Relaxed structures from a DFT study of N at the coincidence interface of Ir(111) with N-terminated WC-type TaN(0001)

They can include metastable forms and reference structures, such as a clean host or a free molecule. Learned potentials proposed many of the starting structures, and made any amorphous part.

A slab (Ir93N53Ta39), relaxed in r2SCAN with the first 42 atoms held:
185
Lattice="10.8748 0 0 -5.4374 9.4178 0 0 0 33.91" pbc="T T F"
Ta 2.518 2.429 13.333
Ta 5.437 3.144 13.303
Ta 8.373 3.817 13.319
Ta 0.431 4.548 13.342
Ta 3.359 5.335 13.327
Ta 6.307 6.026 13.291
Ta -1.634 6.714 13.327
Ta -3.7 8.926 13.334
Ta 4.614 0.254 13.359
Ta 7.546 0.942 13.377
Ta -0.363 1.655 13.379
Ta 1.271 7.481 13.382
Ta 4.24 8.224 13.37
N 5.052 4.891 14.431
N -2.933 5.482 14.431
N 1.413 1.151 14.546
N 4.171 2.059 14.496
N 7.041 2.669 14.458
N -0.926 3.288 14.507
N 2.119 4.188 14.505
N -0.013 6.172 14.508
N 3.01 7.044 14.493
N 6.004 7.678 14.458
N -2.02 8.349 14.47
N 9.274 0.473 14.604
N 0.789 9.212 14.569
Ir 5.238 0.463 16.293
Ir -0.283 5.341 16.341
Ir 3.671 7.456 16.347
Ir 2.227 0.54 16.417
Ir 7.886 0.484 16.431
Ir 10.448 0.524 16.398
Ir 3.841 2.701 16.404
Ir 6.597 2.845 16.402
Ir -1.568 2.986 16.433
Ir 2.414 5.045 16.368
Ir 5.122 5.132 16.416
Ir -3.023 5.276 16.419
Ir 6.372 7.576 16.43
Ir -1.763 7.695 16.357
Ir 1.035 7.58 16.478
Ir 1.052 2.857 16.555
N 9.226 0.483 6.527
N 1.279 1.205 6.517
N 4.205 1.928 6.51
N 7.135 2.653 6.512
N -0.811 3.378 6.517
N 2.118 4.103 6.511
N 5.044 4.825 6.499
N -2.903 5.549 6.502
N 0.025 6.276 6.518
N 2.954 7.001 6.521
N 5.879 7.722 6.51
N -2.07 8.447 6.513
N 0.858 9.174 6.527
Ta 4.619 0.231 7.51
Ta 7.551 0.958 7.52
Ta -0.394 1.684 7.52
Ta 2.531 2.405 7.506
Ta 5.458 3.126 7.494
Ta 8.393 3.853 7.498
Ta 0.449 4.579 7.508
Ta 3.373 5.303 7.5
Ta 6.297 6.027 7.487
Ta -1.647 6.752 7.499
Ta 1.284 7.479 7.519
Ta 4.206 8.209 7.516
Ta -3.747 8.929 7.505
N 9.227 0.471 9.108
N 1.277 1.196 9.098
N 4.204 1.915 9.088
N 7.136 2.632 9.09
N -0.808 3.36 9.096
N 2.111 4.094 9.09
N 5.038 4.82 9.076
N -2.897 5.538 9.078
N 0.032 6.268 9.096
N 2.949 7.002 9.1
N 5.878 7.726 9.088
N -2.06 8.442 9.091
N 0.866 9.162 9.107
Ta 5.459 3.126 10.446
Ta 6.299 6.028 10.439
Ta 4.627 0.231 10.468
Ta 7.555 0.95 10.481
Ta -0.391 1.675 10.481
Ta 2.531 2.406 10.462
Ta 8.392 3.844 10.452
Ta 0.442 4.574 10.464
Ta 3.365 5.307 10.454
Ta -1.644 6.75 10.454
Ta 1.28 7.477 10.481
Ta 4.209 8.203 10.474
Ta -3.735 8.926 10.46
N 5.034 4.828 11.832
N -2.899 5.535 11.834
N 9.237 0.465 11.908
N 1.288 1.196 11.873
N 4.203 1.928 11.863
N 7.131 2.625 11.857
N -0.815 3.352 11.87
N 2.103 4.104 11.861
N 0.027 6.265 11.88
N 2.942 7.003 11.88
N 5.889 7.721 11.854
N -2.052 8.447 11.861
N 0.861 9.167 11.909
Ir 2.421 2.053 18.637
Ir 5.156 2.052 18.585
Ir 7.867 2.093 18.607
Ir 1.045 4.443 18.623
Ir 3.784 4.391 18.593
Ir 6.495 4.429 18.582
Ir -1.671 4.476 18.611
Ir 2.399 6.745 18.591
Ir -3.052 6.806 18.592
Ir -0.339 6.807 18.603
Ir 5.099 6.753 18.593
Ir -4.44 9.129 18.624
Ir 1.052 9.143 18.601
Ir 3.757 9.119 18.612
Ir -1.695 9.15 18.57
Ir -0.324 2.086 18.652
Ir 1.045 1.292 20.846
Ir 3.768 1.277 20.809
Ir 6.477 1.279 20.815
Ir 9.192 1.288 20.831
Ir 2.407 3.635 20.811
Ir 5.129 3.633 20.815
Ir 7.842 3.643 20.814
Ir -0.314 3.66 20.834
Ir -1.68 6.009 20.83
Ir 1.045 5.996 20.829
Ir 3.756 5.989 20.809
Ir 6.477 5.997 20.811
Ir 2.394 8.347 20.81
Ir 5.103 8.348 20.826
Ir -3.033 8.352 20.827
Ir -0.317 8.354 20.833
Ir 5.127 0.497 23.046
Ir 7.838 0.494 23.045
Ir 3.766 2.857 23.043
Ir 6.478 2.856 23.041
Ir 2.395 5.22 23.038
Ir 5.121 5.205 23.047
Ir 7.836 5.221 23.043
Ir 3.756 7.56 23.035
Ir 6.485 7.561 23.049
Ir 2.41 0.512 23.056
Ir 10.556 0.489 23.064
Ir 1.057 2.866 23.056
Ir 9.188 2.861 23.051
Ir -0.319 5.21 23.059
Ir -1.683 7.578 23.067
Ir 1.036 7.566 23.069
Ir -0.307 2.074 25.196
Ir -1.655 4.414 25.244
Ir 3.769 4.424 25.248
Ir -3.014 6.795 25.242
Ir 5.106 6.769 25.218
Ir 3.764 9.137 25.233
Ir -4.393 9.162 25.247
Ir 2.4 2.089 25.267
Ir 5.12 2.071 25.268
Ir 7.832 2.063 25.256
Ir 6.448 4.404 25.255
Ir 1.041 4.459 25.301
Ir -0.317 6.781 25.291
Ir 2.345 6.772 25.279
Ir -1.643 9.117 25.296
Ir 1.012 9.094 25.292
Ir 3.813 1.315 27.385
Ir 6.425 1.289 27.389
Ir 7.767 3.633 27.373
Ir -0.336 3.734 27.434
Ir 2.51 3.706 27.379
Ir -1.809 5.92 27.391
Ir 3.73 5.953 27.371
Ir 6.462 6.021 27.378
Ir -3.091 8.321 27.398
Ir 5.117 8.283 27.41
Ir 2.498 8.384 27.381
Ir 9.136 1.25 27.492
Ir 1.137 1.266 27.495
N -0.292 2.121 28.483

A slab (Ir93N53Ta39), relaxed in r2SCAN with the first 42 atoms held:
185
Lattice="10.8748 0 0 -5.4374 9.4178 0 0 0 33.91" pbc="T T F"
Ta 2.518 2.429 13.333
Ta 5.437 3.144 13.303
Ta 8.373 3.817 13.319
Ta 0.431 4.548 13.342
Ta 3.359 5.335 13.327
Ta 6.307 6.026 13.291
Ta -1.634 6.714 13.327
Ta -3.7 8.926 13.334
Ta 4.614 0.254 13.359
Ta 7.546 0.942 13.377
Ta -0.363 1.655 13.379
Ta 1.271 7.481 13.382
Ta 4.24 8.224 13.37
N 5.052 4.891 14.431
N -2.933 5.482 14.431
N 1.413 1.151 14.546
N 4.171 2.059 14.496
N 7.041 2.669 14.458
N -0.926 3.288 14.507
N 2.119 4.188 14.505
N -0.013 6.172 14.508
N 3.01 7.044 14.493
N 6.004 7.678 14.458
N -2.02 8.349 14.47
N 9.274 0.473 14.604
N 0.789 9.212 14.569
Ir 5.238 0.463 16.293
Ir -0.283 5.341 16.341
Ir 3.671 7.456 16.347
Ir 2.227 0.54 16.417
Ir 7.886 0.484 16.431
Ir 10.448 0.524 16.398
Ir 3.841 2.701 16.404
Ir 6.597 2.845 16.402
Ir -1.568 2.986 16.433
Ir 2.414 5.045 16.368
Ir 5.122 5.132 16.416
Ir -3.023 5.276 16.419
Ir 6.372 7.576 16.43
Ir -1.763 7.695 16.357
Ir 1.035 7.58 16.478
Ir 1.052 2.857 16.555
N 9.312 0.557 4.67
N 9.688 0.92 5.647
N 1.34 1.207 6.492
N 4.191 1.961 6.532
N 7.153 2.639 6.505
N -0.806 3.442 6.485
N 2.165 4.162 6.523
N 5.077 4.81 6.511
N -2.886 5.571 6.492
N 0.051 6.292 6.507
N 2.989 7.03 6.512
N 5.884 7.742 6.501
N -2.031 8.461 6.507
N 0.885 9.189 6.522
Ta 8.416 3.834 7.436
Ta 4.64 0.274 7.516
Ta 2.486 2.427 7.524
Ta 5.484 3.096 7.514
Ta 0.469 4.553 7.52
Ta 3.425 5.334 7.505
Ta 6.298 6.039 7.49
Ta -1.63 6.767 7.481
Ta 1.318 7.51 7.451
Ta -3.76 8.949 7.455
Ta 7.493 0.988 7.603
Ta -0.372 1.71 7.554
Ta 4.246 8.146 7.596
N 9.226 0.474 9.061
N 1.263 1.214 9.095
N 4.205 1.904 9.103
N 7.111 2.61 9.115
N -0.793 3.35 9.09
N 2.1 4.085 9.107
N 5.04 4.817 9.086
N -2.899 5.548 9.065
N 0.026 6.268 9.078
N 2.983 6.996 9.111
N 5.861 7.707 9.105
N -2.056 8.445 9.079
N 0.862 9.192 9.119
Ta 8.393 3.842 10.44
Ta 6.302 6.026 10.442
Ta -1.644 6.751 10.447
Ta 4.624 0.229 10.472
Ta 7.56 0.949 10.49
Ta -0.395 1.674 10.476
Ta 2.531 2.404 10.468
Ta 5.456 3.125 10.455
Ta 0.44 4.578 10.465
Ta 3.363 5.304 10.458
Ta 1.283 7.479 10.467
Ta 4.209 8.208 10.482
Ta -3.738 8.928 10.451
N 5.034 4.831 11.837
N -2.895 5.534 11.831
N 9.238 0.467 11.916
N 1.285 1.194 11.872
N 4.203 1.925 11.869
N 7.134 2.628 11.86
N -0.817 3.352 11.867
N 2.099 4.104 11.864
N 0.027 6.27 11.877
N 2.939 7.004 11.88
N 5.892 7.723 11.854
N -2.055 8.444 11.859
N 0.862 9.164 11.91
Ir 2.422 2.053 18.638
Ir 5.157 2.052 18.586
Ir 7.867 2.094 18.606
Ir 1.046 4.442 18.623
Ir 3.783 4.392 18.592
Ir 6.495 4.429 18.581
Ir -1.67 4.474 18.61
Ir 2.4 6.744 18.591
Ir -3.052 6.805 18.591
Ir -0.338 6.806 18.605
Ir 5.099 6.754 18.591
Ir -4.44 9.128 18.623
Ir -1.695 9.149 18.572
Ir 1.053 9.142 18.603
Ir 3.757 9.119 18.612
Ir -0.323 2.085 18.655
Ir 1.047 1.291 20.845
Ir 3.769 1.277 20.81
Ir 6.479 1.28 20.815
Ir 9.193 1.285 20.831
Ir 2.411 3.635 20.812
Ir 5.129 3.635 20.814
Ir 7.84 3.644 20.815
Ir -0.313 3.66 20.834
Ir -1.681 6.007 20.829
Ir 1.047 5.995 20.83
Ir 3.757 5.987 20.813
Ir 6.477 5.995 20.813
Ir -3.034 8.35 20.826
Ir 2.395 8.347 20.811
Ir 5.104 8.344 20.826
Ir -0.316 8.353 20.833
Ir 5.129 0.496 23.044
Ir 7.84 0.494 23.044
Ir 3.767 2.86 23.042
Ir 6.48 2.859 23.043
Ir 2.391 5.216 23.045
Ir 5.12 5.203 23.041
Ir 7.84 5.215 23.044
Ir 3.76 7.559 23.035
Ir 6.483 7.559 23.05
Ir 2.412 0.512 23.057
Ir 10.557 0.496 23.068
Ir 1.052 2.859 23.062
Ir 9.195 2.856 23.054
Ir -0.316 5.207 23.06
Ir -1.683 7.578 23.063
Ir 1.038 7.566 23.068
Ir -0.302 2.073 25.234
Ir 7.815 2.062 25.238
Ir -1.663 4.435 25.235
Ir -3.019 6.791 25.241
Ir 5.102 6.762 25.236
Ir -4.383 9.146 25.234
Ir 3.756 9.128 25.225
Ir 2.421 2.082 25.254
Ir 5.121 2.075 25.272
Ir 3.764 4.425 25.27
Ir 6.448 4.407 25.276
Ir 1.037 4.471 25.287
Ir -0.317 6.784 25.293
Ir 2.347 6.777 25.285
Ir -1.639 9.114 25.291
Ir 1.01 9.092 25.295
Ir 1.073 1.306 27.417
Ir 3.797 1.292 27.379
Ir 6.441 1.278 27.384
Ir 9.205 1.299 27.416
Ir -0.349 3.607 27.392
Ir 7.854 3.606 27.386
Ir 2.423 3.674 27.376
Ir -1.808 5.921 27.382
Ir 3.734 5.961 27.381
Ir 6.455 6.027 27.386
Ir -3.085 8.338 27.395
Ir 5.131 8.348 27.414
Ir 2.516 8.415 27.384

A slab (Ir92N53Ta39), relaxed in r2SCAN with the first 42 atoms held:
184
Lattice="10.8748 0 0 -5.4374 9.4178 0 0 0 33.91" pbc="T T F"
Ta 2.518 2.429 13.333
Ta 5.437 3.144 13.303
Ta 8.373 3.817 13.319
Ta 0.431 4.548 13.342
Ta 3.359 5.335 13.327
Ta 6.307 6.026 13.291
Ta -1.634 6.714 13.327
Ta -3.7 8.926 13.334
Ta 4.614 0.254 13.359
Ta 7.546 0.942 13.377
Ta -0.363 1.655 13.379
Ta 1.271 7.481 13.382
Ta 4.24 8.224 13.37
N 5.052 4.891 14.431
N -2.933 5.482 14.431
N 1.413 1.151 14.546
N 4.171 2.059 14.496
N 7.041 2.669 14.458
N -0.926 3.288 14.507
N 2.119 4.188 14.505
N -0.013 6.172 14.508
N 3.01 7.044 14.493
N 6.004 7.678 14.458
N -2.02 8.349 14.47
N 9.274 0.473 14.604
N 0.789 9.212 14.569
Ir 5.238 0.463 16.293
Ir -0.283 5.341 16.341
Ir 3.671 7.456 16.347
Ir 2.227 0.54 16.417
Ir 7.886 0.484 16.431
Ir 10.448 0.524 16.398
Ir 3.841 2.701 16.404
Ir 6.597 2.845 16.402
Ir -1.568 2.986 16.433
Ir 2.414 5.045 16.368
Ir 5.122 5.132 16.416
Ir -3.023 5.276 16.419
Ir 6.372 7.576 16.43
Ir -1.763 7.695 16.357
Ir 1.035 7.58 16.478
Ir 1.052 2.857 16.555
N 9.226 0.483 6.527
N 1.278 1.205 6.517
N 4.205 1.928 6.51
N 7.135 2.653 6.512
N -0.811 3.378 6.517
N 2.118 4.103 6.511
N 5.044 4.825 6.499
N -2.903 5.549 6.502
N 0.025 6.276 6.518
N 2.954 7.001 6.521
N 5.879 7.722 6.51
N -2.07 8.447 6.513
N 0.858 9.174 6.527
Ta 4.619 0.231 7.511
Ta 7.551 0.958 7.52
Ta -0.394 1.684 7.52
Ta 2.531 2.405 7.506
Ta 5.458 3.126 7.494
Ta 8.393 3.853 7.498
Ta 0.45 4.579 7.508
Ta 3.373 5.303 7.5
Ta 6.297 6.027 7.487
Ta -1.646 6.752 7.5
Ta 1.283 7.479 7.519
Ta 4.206 8.209 7.516
Ta -3.746 8.929 7.505
N 9.227 0.471 9.108
N 1.277 1.197 9.098
N 4.204 1.916 9.088
N 7.136 2.632 9.09
N -0.809 3.36 9.096
N 2.111 4.095 9.09
N 5.038 4.82 9.076
N -2.897 5.538 9.078
N 0.032 6.268 9.096
N 2.949 7.003 9.1
N 5.878 7.726 9.088
N -2.06 8.442 9.091
N 0.866 9.163 9.107
Ta 5.459 3.126 10.446
Ta 6.299 6.028 10.439
Ta 4.627 0.231 10.468
Ta 7.555 0.95 10.481
Ta -0.391 1.675 10.481
Ta 2.531 2.406 10.462
Ta 8.392 3.844 10.452
Ta 0.442 4.574 10.464
Ta 3.365 5.307 10.454
Ta -1.644 6.75 10.454
Ta 1.28 7.477 10.481
Ta 4.209 8.203 10.474
Ta -3.735 8.927 10.46
N 5.034 4.829 11.832
N -2.899 5.535 11.835
N 9.237 0.465 11.908
N 1.288 1.197 11.873
N 4.203 1.928 11.863
N 7.131 2.625 11.857
N -0.815 3.352 11.87
N 2.102 4.104 11.861
N 0.027 6.265 11.88
N 2.942 7.003 11.881
N 5.889 7.721 11.854
N -2.051 8.447 11.861
N 0.861 9.168 11.909
Ir 2.424 2.054 18.635
Ir 5.159 2.051 18.585
Ir 7.867 2.095 18.606
Ir 1.048 4.443 18.621
Ir 3.785 4.391 18.592
Ir 6.497 4.43 18.578
Ir -1.669 4.474 18.608
Ir 2.401 6.749 18.597
Ir -3.051 6.806 18.589
Ir -0.339 6.807 18.6
Ir 5.101 6.753 18.593
Ir -4.441 9.129 18.621
Ir 1.058 9.139 18.61
Ir 3.76 9.123 18.619
Ir -1.694 9.15 18.571
Ir -0.322 2.083 18.653
Ir 1.046 1.288 20.839
Ir 3.771 1.279 20.808
Ir 6.478 1.288 20.817
Ir 9.196 1.297 20.835
Ir 2.415 3.634 20.809
Ir 5.132 3.635 20.813
Ir 7.844 3.65 20.815
Ir -0.309 3.663 20.831
Ir -1.678 6.007 20.832
Ir 1.048 5.992 20.825
Ir 3.766 5.98 20.815
Ir 6.486 5.993 20.814
Ir -3.028 8.35 20.823
Ir 2.394 8.344 20.824
Ir 5.116 8.339 20.83
Ir -0.317 8.353 20.828
Ir 2.412 0.511 23.048
Ir 5.129 0.498 23.044
Ir 7.841 0.487 23.031
Ir 9.199 2.848 23.048
Ir 3.773 2.863 23.039
Ir 6.492 2.858 23.049
Ir 2.395 5.214 23.045
Ir 5.127 5.211 23.047
Ir 7.85 5.22 23.05
Ir 3.755 7.562 23.023
Ir 6.476 7.566 23.043
Ir 10.564 0.499 23.078
Ir 1.052 2.858 23.053
Ir -0.316 5.203 23.057
Ir -1.685 7.577 23.061
Ir 1.045 7.569 23.066
Ir -0.311 2.079 25.223
Ir 2.433 2.086 25.23
Ir 6.492 4.43 25.231
Ir -0.315 6.783 25.228
Ir -4.381 9.133 25.222
Ir 3.757 9.126 25.216
Ir 5.13 2.075 25.266
Ir 7.828 2.085 25.253
Ir 3.772 4.429 25.264
Ir -1.669 4.465 25.293
Ir 1.024 4.476 25.285
Ir -2.997 6.767 25.297
Ir 2.359 6.775 25.274
Ir 5.13 6.759 25.25
Ir -1.64 9.094 25.289
Ir 1.017 9.102 25.284
Ir 6.438 1.245 27.373
Ir 1.072 1.302 27.407
Ir 3.813 1.298 27.369
Ir 9.191 1.278 27.411
Ir -0.241 3.513 27.383
Ir 2.44 3.681 27.367
Ir 3.706 5.971 27.371
Ir 5.108 8.344 27.41
Ir 2.502 8.404 27.373
Ir -3.112 8.475 27.386
Ir 7.931 3.558 27.475
Ir 6.452 6.113 27.475
N 7.301 4.898 28.517

A slab (Ir93N53Ta39), relaxed in r2SCAN with the first 42 atoms held:
185
Lattice="10.8748 0 0 -5.4374 9.4178 0 0 0 33.91" pbc="T T F"
Ta 2.518 2.429 13.333
Ta 5.437 3.144 13.303
Ta 8.373 3.817 13.319
Ta 0.431 4.548 13.342
Ta 3.359 5.335 13.327
Ta 6.307 6.026 13.291
Ta -1.634 6.714 13.327
Ta -3.7 8.926 13.334
Ta 4.614 0.254 13.359
Ta 7.546 0.942 13.377
Ta -0.363 1.655 13.379
Ta 1.271 7.481 13.382
Ta 4.24 8.224 13.37
N 5.052 4.891 14.431
N -2.933 5.482 14.431
N 1.413 1.151 14.546
N 4.171 2.059 14.496
N 7.041 2.669 14.458
N -0.926 3.288 14.507
N 2.119 4.188 14.505
N -0.013 6.172 14.508
N 3.01 7.044 14.493
N 6.004 7.678 14.458
N -2.02 8.349 14.47
N 9.274 0.473 14.604
N 0.789 9.212 14.569
Ir 5.238 0.463 16.293
Ir -0.283 5.341 16.341
Ir 3.671 7.456 16.347
Ir 2.227 0.54 16.417
Ir 7.886 0.484 16.431
Ir 10.448 0.524 16.398
Ir 3.841 2.701 16.404
Ir 6.597 2.845 16.402
Ir -1.568 2.986 16.433
Ir 2.414 5.045 16.368
Ir 5.122 5.132 16.416
Ir -3.023 5.276 16.419
Ir 6.372 7.576 16.43
Ir -1.763 7.695 16.357
Ir 1.035 7.58 16.478
Ir 1.052 2.857 16.555
N 0.049 6.165 4.672
N 0.179 5.652 5.646
N 9.27 0.469 6.55
N 1.314 1.123 6.53
N 4.214 1.894 6.498
N 7.134 2.607 6.505
N -0.83 3.313 6.49
N 2.178 4.057 6.478
N 5.058 4.793 6.487
N -2.884 5.527 6.491
N 2.942 6.984 6.514
N 5.851 7.691 6.521
N -2.054 8.396 6.505
N 0.87 9.139 6.525
Ta 4.632 0.184 7.441
Ta 8.424 3.854 7.447
Ta 3.345 5.288 7.429
Ta 7.586 0.921 7.53
Ta -0.348 1.712 7.535
Ta 2.499 2.395 7.519
Ta 5.469 3.103 7.474
Ta 0.462 4.541 7.546
Ta 6.316 6.016 7.489
Ta 4.169 8.201 7.539
Ta -3.743 8.859 7.509
Ta -1.716 6.745 7.583
Ta 1.343 7.518 7.604
N 0.031 6.269 9.048
N 9.214 0.476 9.124
N 1.275 1.216 9.115
N 4.206 1.919 9.069
N 7.137 2.626 9.078
N -0.787 3.366 9.093
N 2.094 4.087 9.083
N 5.049 4.817 9.061
N -2.905 5.564 9.095
N 2.941 7.039 9.127
N 5.876 7.729 9.097
N -2.084 8.415 9.103
N 0.892 9.152 9.123
Ta 5.46 3.125 10.438
Ta 8.394 3.846 10.442
Ta 3.364 5.308 10.44
Ta 6.295 6.026 10.441
Ta 4.627 0.227 10.454
Ta 7.554 0.954 10.486
Ta -0.392 1.677 10.486
Ta 2.535 2.406 10.463
Ta 0.442 4.58 10.46
Ta -1.64 6.746 10.463
Ta 1.276 7.474 10.491
Ta 4.209 8.206 10.483
Ta -3.737 8.93 10.464
N 5.03 4.825 11.828
N -2.9 5.531 11.835
N 9.234 0.466 11.914
N 1.29 1.2 11.877
N 4.207 1.926 11.86
N 7.129 2.63 11.856
N -0.815 3.356 11.869
N 2.104 4.106 11.857
N 0.028 6.262 11.889
N 2.943 6.999 11.883
N 5.892 7.72 11.858
N -2.049 8.449 11.861
N 0.857 9.168 11.911
Ir 2.423 2.054 18.637
Ir 5.157 2.053 18.585
Ir 7.867 2.094 18.605
Ir 1.047 4.443 18.623
Ir 3.784 4.392 18.592
Ir 6.496 4.43 18.581
Ir -1.669 4.475 18.61
Ir 2.4 6.745 18.591
Ir -3.051 6.805 18.591
Ir -0.338 6.806 18.605
Ir 5.099 6.754 18.592
Ir -4.439 9.128 18.623
Ir 1.054 9.143 18.603
Ir 3.757 9.12 18.612
Ir -1.694 9.15 18.572
Ir -0.322 2.086 18.655
Ir 1.048 1.292 20.845
Ir 3.77 1.278 20.81
Ir 6.48 1.281 20.814
Ir 9.194 1.286 20.831
Ir 2.412 3.636 20.812
Ir 5.13 3.636 20.814
Ir 7.841 3.645 20.815
Ir -0.312 3.661 20.834
Ir -1.68 6.008 20.829
Ir 1.048 5.996 20.83
Ir 3.759 5.988 20.813
Ir 6.478 5.996 20.813
Ir 2.397 8.348 20.811
Ir 5.105 8.345 20.826
Ir -3.033 8.351 20.826
Ir -0.315 8.354 20.833
Ir 5.131 0.497 23.044
Ir 7.842 0.496 23.044
Ir 3.768 2.861 23.042
Ir 6.482 2.86 23.043
Ir 2.393 5.218 23.045
Ir 5.122 5.204 23.041
Ir 7.842 5.217 23.044
Ir 3.762 7.56 23.035
Ir 6.485 7.561 23.05
Ir 2.414 0.513 23.057
Ir 10.559 0.497 23.068
Ir 1.054 2.861 23.061
Ir 9.197 2.857 23.054
Ir -0.314 5.209 23.06
Ir -1.681 7.579 23.063
Ir 1.04 7.568 23.068
Ir -0.3 2.074 25.234
Ir 7.818 2.063 25.238
Ir -1.661 4.436 25.235
Ir -3.017 6.793 25.241
Ir 5.105 6.763 25.236
Ir -4.381 9.148 25.234
Ir 3.759 9.129 25.225
Ir 2.423 2.083 25.254
Ir 5.123 2.076 25.272
Ir 3.766 4.427 25.27
Ir 6.45 4.408 25.276
Ir 1.039 4.473 25.286
Ir -0.315 6.785 25.293
Ir 2.35 6.778 25.285
Ir -1.637 9.115 25.291
Ir 1.013 9.093 25.295
Ir 1.075 1.308 27.417
Ir 3.8 1.293 27.379
Ir 6.443 1.279 27.384
Ir 9.207 1.3 27.416
Ir -0.347 3.609 27.392
Ir 7.856 3.607 27.386
Ir 2.426 3.675 27.376
Ir -1.805 5.922 27.381
Ir 3.737 5.962 27.381
Ir 6.458 6.028 27.386
Ir -3.082 8.34 27.395
Ir 5.133 8.349 27.414
Ir 2.518 8.416 27.384

A slab (Ir93N53Ta39), relaxed in r2SCAN with the first 42 atoms held:
185
Lattice="10.8748 0 0 -5.4374 9.4178 0 0 0 33.91" pbc="T T F"
Ta 2.518 2.429 13.333
Ta 5.437 3.144 13.303
Ta 8.373 3.817 13.319
Ta 0.431 4.548 13.342
Ta 3.359 5.335 13.327
Ta 6.307 6.026 13.291
Ta -1.634 6.714 13.327
Ta -3.7 8.926 13.334
Ta 4.614 0.254 13.359
Ta 7.546 0.942 13.377
Ta -0.363 1.655 13.379
Ta 1.271 7.481 13.382
Ta 4.24 8.224 13.37
N 5.052 4.891 14.431
N -2.933 5.482 14.431
N 1.413 1.151 14.546
N 4.171 2.059 14.496
N 7.041 2.669 14.458
N -0.926 3.288 14.507
N 2.119 4.188 14.505
N -0.013 6.172 14.508
N 3.01 7.044 14.493
N 6.004 7.678 14.458
N -2.02 8.349 14.47
N 9.274 0.473 14.604
N 0.789 9.212 14.569
Ir 5.238 0.463 16.293
Ir -0.283 5.341 16.341
Ir 3.671 7.456 16.347
Ir 2.227 0.54 16.417
Ir 7.886 0.484 16.431
Ir 10.448 0.524 16.398
Ir 3.841 2.701 16.404
Ir 6.597 2.845 16.402
Ir -1.568 2.986 16.433
Ir 2.414 5.045 16.368
Ir 5.122 5.132 16.416
Ir -3.023 5.276 16.419
Ir 6.372 7.576 16.43
Ir -1.763 7.695 16.357
Ir 1.035 7.58 16.478
Ir 1.052 2.857 16.555
N 0.331 8.643 5.859
N 6.579 0.009 6.258
N 9.293 0.455 6.525
N 1.227 1.184 6.536
N 4.217 1.903 6.47
N 7.102 2.707 6.502
N -0.818 3.396 6.533
N 2.121 4.022 6.533
N 4.996 4.802 6.485
N -2.985 5.502 6.49
N -0.08 6.17 6.516
N 2.947 7.001 6.49
N 5.861 7.687 6.509
N -2.176 8.335 6.506
Ta 5.442 3.086 7.427
Ta 6.245 6.004 7.445
Ta -1.688 6.702 7.438
Ta 4.535 0.183 7.539
Ta -0.431 1.711 7.53
Ta 2.558 2.311 7.516
Ta 8.407 3.807 7.52
Ta 0.505 4.578 7.549
Ta 3.3 5.31 7.501
Ta 4.162 8.196 7.463
Ta -3.745 8.947 7.537
Ta 7.614 1.019 7.601
Ta 1.242 7.39 7.552
N 0.832 9.136 9.033
N 9.212 0.487 9.124
N 1.29 1.192 9.12
N 4.184 1.904 9.085
N 7.155 2.623 9.107
N -0.81 3.347 9.119
N 2.112 4.116 9.116
N 5.037 4.835 9.063
N -2.878 5.528 9.066
N 0.075 6.257 9.113
N 2.937 6.991 9.1
N 5.879 7.729 9.08
N -2.072 8.478 9.101
Ta 5.459 3.126 10.431
Ta 6.301 6.028 10.429
Ta -1.639 6.751 10.441
Ta 4.625 0.231 10.458
Ta 7.545 0.944 10.484
Ta -0.389 1.672 10.491
Ta 2.531 2.41 10.468
Ta 8.393 3.845 10.461
Ta 0.444 4.573 10.479
Ta 3.37 5.309 10.457
Ta 1.28 7.477 10.473
Ta 4.206 8.203 10.464
Ta -3.739 8.925 10.47
N 5.04 4.827 11.827
N -2.899 5.54 11.831
N 9.234 0.46 11.909
N 1.29 1.195 11.879
N 4.206 1.93 11.86
N 7.125 2.625 11.858
N -0.818 3.348 11.878
N 2.105 4.107 11.867
N 0.025 6.269 11.88
N 2.944 7.005 11.878
N 5.885 7.715 11.853
N -2.049 8.445 11.86
N 0.857 9.165 11.909
Ir 2.422 2.054 18.638
Ir 5.156 2.053 18.586
Ir 7.866 2.094 18.606
Ir 1.046 4.443 18.623
Ir 3.783 4.392 18.592
Ir 6.495 4.43 18.581
Ir -1.671 4.474 18.61
Ir 2.399 6.745 18.591
Ir -3.053 6.805 18.591
Ir -0.339 6.806 18.604
Ir 5.098 6.754 18.591
Ir -4.44 9.128 18.623
Ir -1.696 9.15 18.572
Ir 1.052 9.143 18.603
Ir 3.756 9.12 18.612
Ir -0.323 2.086 18.655
Ir 1.046 1.291 20.845
Ir 3.768 1.277 20.811
Ir 6.478 1.28 20.815
Ir 9.192 1.286 20.831
Ir 2.41 3.636 20.812
Ir 5.128 3.635 20.814
Ir 7.839 3.644 20.815
Ir -0.314 3.66 20.834
Ir -1.682 6.008 20.829
Ir 1.046 5.996 20.83
Ir 3.756 5.987 20.813
Ir 6.476 5.995 20.813
Ir 2.394 8.347 20.811
Ir 5.103 8.345 20.826
Ir -3.035 8.35 20.826
Ir -0.317 8.354 20.833
Ir 5.128 0.496 23.044
Ir 7.839 0.495 23.044
Ir 3.765 2.86 23.042
Ir 6.479 2.86 23.043
Ir 2.39 5.217 23.045
Ir 5.119 5.204 23.041
Ir 7.838 5.216 23.044
Ir 3.759 7.559 23.035
Ir 6.481 7.56 23.05
Ir 2.411 0.512 23.057
Ir 10.556 0.496 23.068
Ir 1.051 2.86 23.062
Ir 9.194 2.857 23.054
Ir -0.317 5.208 23.06
Ir -1.684 7.578 23.064
Ir 1.037 7.567 23.068
Ir -0.304 2.074 25.234
Ir 7.814 2.062 25.238
Ir -1.665 4.436 25.235
Ir -3.021 6.792 25.241
Ir 5.101 6.763 25.236
Ir -4.385 9.147 25.234
Ir 3.755 9.129 25.225
Ir 2.42 2.082 25.254
Ir 5.12 2.075 25.272
Ir 3.763 4.426 25.27
Ir 6.446 4.408 25.276
Ir 1.035 4.472 25.287
Ir -0.318 6.785 25.293
Ir 2.346 6.778 25.285
Ir -1.641 9.114 25.291
Ir 1.009 9.093 25.295
Ir 1.071 1.307 27.417
Ir 3.796 1.293 27.379
Ir 6.439 1.279 27.384
Ir 9.204 1.3 27.416
Ir -0.351 3.608 27.393
Ir 7.852 3.607 27.386
Ir 2.422 3.675 27.376
Ir -1.809 5.922 27.382
Ir 3.733 5.962 27.381
Ir 6.454 6.027 27.386
Ir -3.086 8.339 27.396
Ir 5.129 8.349 27.414
Ir 2.514 8.416 27.384
